Relaxed structures from a DFT study of SiBr2CH3 adsorbed on Si-terminated Mo3Si(110)

They can include metastable forms and reference structures, such as a clean host or a free molecule. Learned potentials proposed many of the starting structures, and made any amorphous part.

A slab (Br2CH3Mo48Si25), relaxed in rev-vdW-DF2 with the first 32 atoms held:
79
Lattice="11.9807 0 0 -3.9936 11.2955 0 0 0 25" pbc="T T F"
Si 5.99 0 6
Si 9.984 1.412 6
Si 1.997 2.824 6
Si 5.99 4.236 6
Si -1.997 5.648 6
Si 1.997 7.06 6
Si 5.99 8.472 6
Si -1.997 9.884 6
Mo 0.499 0.706 6.865
Mo 3.494 0.706 6.865
Mo -0.499 3.53 6.865
Mo 8.486 3.53 6.865
Mo 4.493 6.354 6.865
Mo 7.488 6.354 6.865
Mo 0.499 9.178 6.865
Mo 3.494 9.178 6.865
Mo 7.987 0.706 7.729
Mo 5.99 2.118 7.729
Mo 3.994 3.53 7.729
Mo 1.997 4.942 7.729
Mo 0 6.354 7.729
Mo -1.997 7.766 7.729
Mo 7.987 9.178 7.729
Mo 5.99 10.589 7.729
Mo 1.498 2.118 8.594
Mo 10.483 2.118 8.594
Mo 6.489 4.942 8.594
Mo 9.485 4.942 8.594
Mo 2.496 7.766 8.594
Mo 5.491 7.766 8.594
Mo -1.498 10.589 8.594
Mo 1.498 10.589 8.594
Si 0.001 0 9.447
Si 3.989 1.405 9.423
Si 8 2.831 9.436
Si -0.018 4.229 9.443
Si 3.996 5.663 9.435
Si 7.971 7.037 9.434
Si 0 8.472 9.447
Si 3.994 9.865 9.443
Mo 9.452 0.601 10.326
Mo 6.558 0.788 10.315
Mo 5.428 3.441 10.317
Mo 2.55 3.621 10.315
Mo 1.409 6.288 10.326
Mo -1.464 6.451 10.332
Mo -2.558 9.09 10.268
Mo 6.57 9.241 10.332
Mo 1.999 0.724 11.14
Mo 0.016 10.598 11.14
Mo -0.003 2.116 11.167
Mo 9.976 3.519 11.161
Mo 7.976 4.926 11.159
Mo 5.979 6.338 11.159
Mo 3.986 7.755 11.161
Mo 1.996 9.173 11.167
Mo 4.446 2.051 12.096
Mo 7.532 2.171 12.112
Mo 0.424 4.867 12.101
Mo 3.53 5.001 12.112
Mo 4.447 10.494 12.101
Mo 8.418 7.669 12.2
Mo -0.435 7.882 12.209
Mo 7.576 10.689 12.209
Si -2.024 9.845 12.553
Si 6.04 0.058 12.686
Si 9.924 1.337 12.697
Si 2.035 2.89 12.686
Si 5.941 4.166 12.691
Si -1.966 5.703 12.694
Si 1.946 6.978 12.697
Si 6.032 8.519 12.694
Si 8.74 8.123 14.595
Br -0.831 8.208 15.041
Br 8.017 10.423 15.042
H 8.509 6.248 16.176
H 7.052 7.286 16.183
C 8.153 7.29 16.175
H 8.519 7.798 17.077

A slab (Br2CH3Mo48Si25), relaxed in rev-vdW-DF2 with the first 32 atoms held:
79
Lattice="11.9807 0 0 -3.9936 11.2955 0 0 0 25" pbc="T T F"
Si 5.99 0 6
Si 9.984 1.412 6
Si 1.997 2.824 6
Si 5.99 4.236 6
Si -1.997 5.648 6
Si 1.997 7.06 6
Si 5.99 8.472 6
Si -1.997 9.884 6
Mo 0.499 0.706 6.865
Mo 3.494 0.706 6.865
Mo -0.499 3.53 6.865
Mo 8.486 3.53 6.865
Mo 4.493 6.354 6.865
Mo 7.488 6.354 6.865
Mo 0.499 9.178 6.865
Mo 3.494 9.178 6.865
Mo 7.987 0.706 7.729
Mo 5.99 2.118 7.729
Mo 3.994 3.53 7.729
Mo 1.997 4.942 7.729
Mo 0 6.354 7.729
Mo -1.997 7.766 7.729
Mo 7.987 9.178 7.729
Mo 5.99 10.589 7.729
Mo 1.498 2.118 8.594
Mo 10.483 2.118 8.594
Mo 6.489 4.942 8.594
Mo 9.485 4.942 8.594
Mo 2.496 7.766 8.594
Mo 5.491 7.766 8.594
Mo -1.498 10.589 8.594
Mo 1.498 10.589 8.594
Si 0.009 0.007 9.439
Si 3.987 1.403 9.431
Si 8.003 2.834 9.443
Si -0.015 4.226 9.441
Si 4.004 5.658 9.433
Si 7.982 7.053 9.446
Si 0 8.486 9.441
Si 3.989 9.873 9.437
Mo 9.455 0.612 10.32
Mo 6.556 0.794 10.317
Mo 5.436 3.446 10.319
Mo 2.557 3.618 10.318
Mo 1.431 6.267 10.313
Mo -1.466 6.452 10.322
Mo -2.576 9.103 10.32
Mo 6.566 9.244 10.299
Mo 3.984 7.755 11.146
Mo 0.006 10.602 11.149
Mo 2 0.715 11.15
Mo 0.007 2.123 11.165
Mo 9.985 3.524 11.168
Mo 7.987 4.939 11.173
Mo 5.995 6.354 11.165
Mo 1.994 9.179 11.154
Mo 4.45 2.057 12.105
Mo 7.544 2.172 12.115
Mo 0.46 4.888 12.114
Mo 3.54 5.006 12.101
Mo -0.449 7.855 12.092
Mo 4.428 10.512 12.075
Mo 8.402 7.66 12.212
Mo 7.586 10.684 12.224
Si 6.001 8.564 12.637
Si 6.033 0.064 12.688
Si 9.951 1.328 12.71
Si 2.042 2.884 12.692
Si 5.949 4.169 12.691
Si -1.934 5.71 12.689
Si 1.948 7 12.682
Si -2.011 9.837 12.669
Si 7.646 10.236 14.689
Br 8.219 7.849 14.971
H 5.371 9.796 15.618
Br -2.559 11.191 15.806
C 6.256 10.356 15.954
H 9.972 0.122 16.061
H 6.578 9.975 16.933

A slab (Br2CH3Mo48Si25), relaxed in rev-vdW-DF2 with the first 32 atoms held:
79
Lattice="11.9807 0 0 -3.9936 11.2955 0 0 0 25" pbc="T T F"
Si 5.99 0 6
Si 9.984 1.412 6
Si 1.997 2.824 6
Si 5.99 4.236 6
Si -1.997 5.648 6
Si 1.997 7.06 6
Si 5.99 8.472 6
Si -1.997 9.884 6
Mo 0.499 0.706 6.865
Mo 3.494 0.706 6.865
Mo -0.499 3.53 6.865
Mo 8.486 3.53 6.865
Mo 4.493 6.354 6.865
Mo 7.488 6.354 6.865
Mo 0.499 9.178 6.865
Mo 3.494 9.178 6.865
Mo 7.987 0.706 7.729
Mo 5.99 2.118 7.729
Mo 3.994 3.53 7.729
Mo 1.997 4.942 7.729
Mo 0 6.354 7.729
Mo -1.997 7.766 7.729
Mo 7.987 9.178 7.729
Mo 5.99 10.589 7.729
Mo 1.498 2.118 8.594
Mo 10.483 2.118 8.594
Mo 6.489 4.942 8.594
Mo 9.485 4.942 8.594
Mo 2.496 7.766 8.594
Mo 5.491 7.766 8.594
Mo -1.498 10.589 8.594
Mo 1.498 10.589 8.594
Si 0.008 0.008 9.437
Si 3.988 1.399 9.433
Si 7.994 2.833 9.431
Si -0.013 4.231 9.441
Si 3.998 5.666 9.441
Si 7.984 7.049 9.439
Si 0.005 8.479 9.446
Si 3.989 9.865 9.443
Mo 9.424 0.614 10.317
Mo 6.55 0.786 10.319
Mo 5.429 3.443 10.318
Mo 2.555 3.621 10.313
Mo 1.415 6.291 10.322
Mo -1.454 6.454 10.32
Mo -2.533 9.084 10.299
Mo 6.569 9.237 10.32
Mo 2.004 0.718 11.146
Mo 9.975 3.52 11.149
Mo -0.002 2.12 11.154
Mo 7.979 4.936 11.15
Mo 5.988 6.346 11.166
Mo 4 7.767 11.168
Mo 1.999 9.178 11.173
Mo 0.002 10.585 11.165
Mo 4.447 2.054 12.101
Mo 7.532 2.179 12.105
Mo 0.432 4.865 12.092
Mo 3.532 4.997 12.114
Mo 4.46 10.519 12.115
Mo 7.54 10.676 12.076
Mo 8.431 7.642 12.224
Mo -0.427 7.88 12.212
Si -2.08 9.842 12.637
Si 6.04 0.061 12.691
Si 9.938 1.35 12.688
Si 2.037 2.89 12.682
Si 5.949 4.173 12.692
Si -1.958 5.676 12.669
Si 1.959 6.979 12.689
Si 6.059 8.531 12.71
Si 8.875 7.731 14.69
Br -0.665 7.989 14.972
H -3.456 10.018 15.627
Br 8.573 5.734 15.802
C 8.295 8.995 15.96
H 7.203 8.899 16.066
H 8.763 8.815 16.937
